Relaxed point defects in Y2CSe (P63/mmc)

Each is one defect in a periodic cell, named by the atoms that it adds and removes. Nearby atoms may have rearranged, and its site needn't be the most stable one. Unless it was free, the lattice is the bulk crystal's, which may come from another functional.

One interstitial He atom (C6HeSe6Y12), relaxed in r2SCAN with the lattice free:
25
Lattice="-5.6656 -3.271 0 5.6656 -3.271 0 0 0 13.3015" pbc="T T T"
C 1.853 -3.332 0.118
Y -0.009 -2.257 1.326
Y 3.716 -2.257 1.326
Y -3.812 -2.212 1.326
Se -0.043 -4.427 3.304
Se -1.916 -1.156 3.304
Se 1.853 -1.143 3.304
Y -3.812 -2.247 5.286
Y -0.039 -2.24 5.286
Y 3.746 -2.24 5.286
C -1.924 -3.332 6.608
C 1.853 -3.332 6.617
C -0.035 -0.061 6.608
Y -0.026 -4.418 7.941
Y 1.853 -1.162 7.941
Y -1.933 -1.146 7.941
Se -3.812 -2.309 9.913
Se -0.093 -2.209 9.913
Se 3.8 -2.209 9.913
He 1.853 -3.332 11.001
Y -0.072 -4.444 11.96
Y -1.887 -1.173 11.96
Y 1.853 -1.109 11.96
C -1.924 -3.332 13.251
C -0.035 -0.061 13.251
